Relaxed structures: P-3m1 MgBr2(0001) on Immm CsS(101)

12 cells of MgBr2(0001) on 4 of CsS(101), with [11-20] along [010]; the film is strained by +3.3% and −4.1% in the plane and +0.8% along its normal. The learned potential PET-MAD placed the film on the substrate, for up to three pairs of terminations. DFT then relaxed up to 6 Å on each side of the interface, with the rest of the substrate held and the rest of the film rigid, and the same atoms of each slab alone.

The interface (72 Br, 40 Cs, 36 Mg and 40 S atoms), relaxed in r2SCAN+rVV10:
188
Lattice="4.2618 5.9651 0 -16.698 11.9301 0 0 0 53.76" pbc="T T F"
Cs -6.675 4.771 7.429
Cs -0.369 4.771 7.429
Cs -15.024 10.736 7.429
Cs -8.718 10.736 7.429
S 1.467 2.15 8.547
S -3.601 3.867 8.533
S 2.705 3.867 8.533
S -6.882 8.115 8.547
S -0.576 8.115 8.547
S -11.95 9.832 8.533
S -5.644 9.832 8.533
S -8.925 14.08 8.547
Cs -1.696 1.216 9.7
Cs -10.045 7.181 9.7
Cs -3.74 7.181 9.7
Cs -12.089 13.146 9.7
Cs -4.605 3.295 11.796
Cs 1.7 3.295 11.796
Cs -12.954 9.26 11.796
Cs -6.649 9.26 11.796
S -1.478 2.35 12.978
S -4.746 6.602 12.978
S 1.559 6.602 12.978
S -9.827 8.315 12.978
S -3.522 8.315 12.978
S -13.095 12.567 12.978
S -6.79 12.567 12.978
S -11.871 14.28 12.978
Cs -7.921 5.659 14.154
Cs -1.615 5.659 14.154
Cs -16.27 11.624 14.154
Cs -9.964 11.624 14.154
Cs -2.521 1.801 16.247
Cs -10.87 7.766 16.247
Cs -4.564 7.766 16.247
Cs -12.913 13.731 16.247
S 0.61 0.858 17.422
S -2.658 5.11 17.422
S 3.648 5.11 17.422
S -7.739 6.823 17.422
S -1.434 6.823 17.422
S -11.007 11.075 17.422
S -4.701 11.075 17.422
S -9.783 12.788 17.422
Cs -5.832 4.167 18.598
Cs 0.473 4.167 18.598
Cs -14.181 10.132 18.598
Cs -7.876 10.132 18.598
Cs -0.432 0.309 20.691
Cs -8.781 6.274 20.691
Cs -2.476 6.274 20.691
Cs -10.825 12.239 20.691
S -0.569 3.618 21.866
S -5.651 5.331 21.866
S 0.655 5.331 21.866
S -8.918 9.583 21.866
S -2.613 9.583 21.866
S -14 11.296 21.866
S -7.694 11.296 21.866
S -10.962 15.548 21.866
Cs 0.516 8.638 23.043
Cs -12.092 8.651 23.11
Cs -5.798 8.652 23.075
Cs -14.138 14.611 23.106
Cs -0.331 4.745 25.159
Cs -6.669 4.776 25.163
Cs -14.974 10.747 25.184
Cs -8.685 10.763 25.166
S -3.532 3.813 26.313
S -0.5 8.064 26.316
S -6.809 8.095 26.359
S -11.83 9.824 26.393
S -5.571 9.809 26.368
S -15.126 14.055 26.432
S -8.803 14.076 26.428
S -13.897 15.774 26.389
Cs -3.669 7.11 27.162
Cs -1.668 1.204 27.374
Cs -9.96 7.171 27.447
Cs -11.978 13.152 27.395
Br 1.794 3.624 30.723
Br -2.046 4.124 30.709
Br -5.912 4.63 30.707
Br 0.082 7.099 30.712
Br -7.635 8.097 30.717
Br -11.479 8.595 30.722
Br -5.493 11.081 30.729
Br -9.351 11.577 30.706
Br -11.065 15.057 30.734
Br -0.316 0.626 30.761
Br -3.772 7.61 30.76
Br -13.203 12.062 30.753
Mg -0.197 2.81 32.241
Mg -4.054 3.303 32.208
Mg 1.92 5.773 32.245
Mg -1.907 6.271 32.246
Mg -5.79 6.775 32.24
Mg -9.628 7.277 32.247
Mg -7.499 10.253 32.227
Mg -11.332 10.746 32.24
Mg -9.211 13.725 32.229
Mg -13.072 14.24 32.247
Mg -3.633 9.777 32.251
Mg -15.183 11.233 32.284
Br -2.208 1.983 33.734
Br -3.925 5.455 33.735
Br -1.783 8.444 33.739
Br -5.646 8.941 33.742
Br -9.493 9.436 33.749
Br -7.37 12.408 33.743
Br -11.21 12.908 33.744
Br -0.079 4.963 33.756
Br -7.778 5.959 33.758
Br -13.333 9.915 33.754
Br -15.059 13.409 33.765
Br -12.931 16.388 33.769
Br -0.44 0.711 36.975
Br 1.691 3.694 36.975
Br -2.157 4.191 36.975
Br -6.006 4.688 36.975
Br -0.027 7.173 36.975
Br -3.875 7.67 36.975
Br -7.724 8.167 36.975
Br -11.572 8.664 36.975
Br -5.593 11.15 36.975
Br -9.441 11.647 36.975
Br -13.29 12.144 36.975
Br -11.159 15.127 36.975
Mg -0.304 2.869 38.48
Mg -4.153 3.366 38.48
Mg 1.827 5.851 38.48
Mg -2.022 6.348 38.48
Mg -5.87 6.845 38.48
Mg -9.719 7.343 38.48
Mg -3.739 9.828 38.48
Mg -7.588 10.325 38.48
Mg -11.436 10.822 38.48
Mg -15.285 11.319 38.48
Mg -9.305 13.805 38.48
Mg -13.154 14.302 38.48
Br -2.3 2.042 39.986
Br -0.169 5.024 39.986
Br -4.017 5.521 39.986
Br -7.866 6.018 39.986
Br -1.886 8.504 39.986
Br -5.735 9.001 39.986
Br -9.583 9.498 39.986
Br -13.432 9.995 39.986
Br -7.452 12.48 39.986
Br -11.301 12.977 39.986
Br -15.149 13.475 39.986
Br -13.018 16.457 39.986
Br -0.493 0.736 43.275
Br 1.638 3.718 43.275
Br -2.211 4.215 43.275
Br -6.059 4.713 43.275
Br -0.08 7.198 43.275
Br -3.928 7.695 43.275
Br -7.776 8.192 43.275
Br -11.625 8.689 43.275
Br -5.646 11.175 43.275
Br -9.494 11.672 43.275
Br -13.342 12.169 43.275
Br -11.212 15.151 43.275
Mg -0.363 2.898 44.781
Mg -4.211 3.395 44.781
Mg 1.768 5.88 44.781
Mg -2.08 6.378 44.781
Mg -5.929 6.875 44.781
Mg -9.777 7.372 44.781
Mg -3.798 9.857 44.781
Mg -7.646 10.354 44.781
Mg -11.495 10.851 44.781
Mg -15.343 11.348 44.781
Mg -9.364 13.834 44.781
Mg -13.212 14.331 44.781
Br -2.36 2.073 46.294
Br -0.229 5.056 46.294
Br -4.078 5.553 46.294
Br -7.926 6.05 46.294
Br -1.947 8.536 46.294
Br -5.795 9.033 46.294
Br -9.644 9.53 46.294
Br -13.492 10.027 46.294
Br -7.513 12.512 46.294
Br -11.361 13.009 46.294
Br -15.21 13.506 46.294
Br -13.079 16.489 46.294

The strained slab of P-3m1 MgBr2(0001) alone (72 Br and 36 Mg atoms), relaxed in r2SCAN+rVV10:
108
Lattice="4.2618 5.9651 0 -16.698 11.9301 0 0 0 28.8" pbc="T T F"
Br -0.322 0.637 6.612
Br 1.809 3.618 6.614
Br -2.038 4.115 6.614
Br -5.889 4.614 6.614
Br 0.091 7.098 6.613
Br -3.757 7.595 6.613
Br -7.607 8.093 6.613
Br -11.455 8.591 6.616
Br -5.475 11.074 6.613
Br -9.324 11.571 6.616
Br -13.172 12.07 6.614
Br -11.04 15.052 6.616
Mg -0.194 2.798 8.125
Mg -4.042 3.296 8.125
Mg 1.937 5.781 8.124
Mg -1.911 6.278 8.124
Mg -5.761 6.776 8.125
Mg -9.61 7.272 8.125
Mg -3.63 9.757 8.125
Mg -7.477 10.254 8.126
Mg -11.328 10.752 8.127
Mg -15.175 11.25 8.126
Mg -9.195 13.734 8.127
Mg -13.044 14.231 8.127
Br -2.194 1.975 9.629
Br -0.063 4.957 9.628
Br -3.912 5.454 9.627
Br -7.761 5.95 9.628
Br -1.782 8.437 9.627
Br -5.628 8.935 9.632
Br -9.478 9.43 9.628
Br -13.327 9.928 9.631
Br -7.347 12.412 9.632
Br -11.195 12.911 9.631
Br -15.043 13.409 9.632
Br -12.913 16.389 9.63
Br -0.433 0.713 12.869
Br 1.698 3.695 12.869
Br -2.15 4.192 12.869
Br -5.999 4.69 12.869
Br -0.019 7.175 12.869
Br -3.868 7.672 12.869
Br -7.716 8.169 12.869
Br -11.565 8.666 12.869
Br -5.585 11.152 12.869
Br -9.434 11.649 12.869
Br -13.282 12.146 12.869
Br -11.151 15.129 12.869
Mg -0.297 2.871 14.374
Mg -4.146 3.368 14.374
Mg 1.834 5.853 14.374
Mg -2.015 6.35 14.374
Mg -5.863 6.847 14.374
Mg -9.711 7.344 14.374
Mg -3.732 9.83 14.374
Mg -7.581 10.327 14.374
Mg -11.429 10.824 14.374
Mg -15.277 11.321 14.374
Mg -9.298 13.807 14.374
Mg -13.147 14.304 14.374
Br -2.293 2.043 15.879
Br -0.162 5.026 15.879
Br -4.01 5.523 15.879
Br -7.859 6.02 15.879
Br -1.879 8.505 15.879
Br -5.728 9.003 15.879
Br -9.576 9.5 15.879
Br -13.425 9.997 15.879
Br -7.445 12.482 15.879
Br -11.294 12.979 15.879
Br -15.142 13.476 15.879
Br -13.011 16.459 15.879
Br -0.486 0.738 19.169
Br 1.645 3.72 19.169
Br -2.203 4.217 19.169
Br -6.052 4.714 19.169
Br -0.072 7.2 19.169
Br -3.921 7.697 19.169
Br -7.769 8.194 19.169
Br -11.618 8.691 19.169
Br -5.638 11.177 19.169
Br -9.487 11.674 19.169
Br -13.335 12.171 19.169
Br -11.204 15.153 19.169
Mg -0.355 2.9 20.674
Mg -4.204 3.397 20.674
Mg 1.776 5.882 20.674
Mg -2.073 6.379 20.674
Mg -5.921 6.876 20.674
Mg -9.77 7.374 20.674
Mg -3.791 9.859 20.674
Mg -7.639 10.356 20.674
Mg -11.488 10.853 20.674
Mg -15.336 11.35 20.674
Mg -9.357 13.836 20.674
Mg -13.205 14.333 20.674
Br -2.353 2.075 22.188
Br -0.222 5.058 22.188
Br -4.071 5.555 22.188
Br -7.919 6.052 22.188
Br -1.94 8.537 22.188
Br -5.788 9.034 22.188
Br -9.637 9.531 22.188
Br -13.485 10.029 22.188
Br -7.506 12.514 22.188
Br -11.354 13.011 22.188
Br -15.203 13.508 22.188
Br -13.072 16.491 22.188
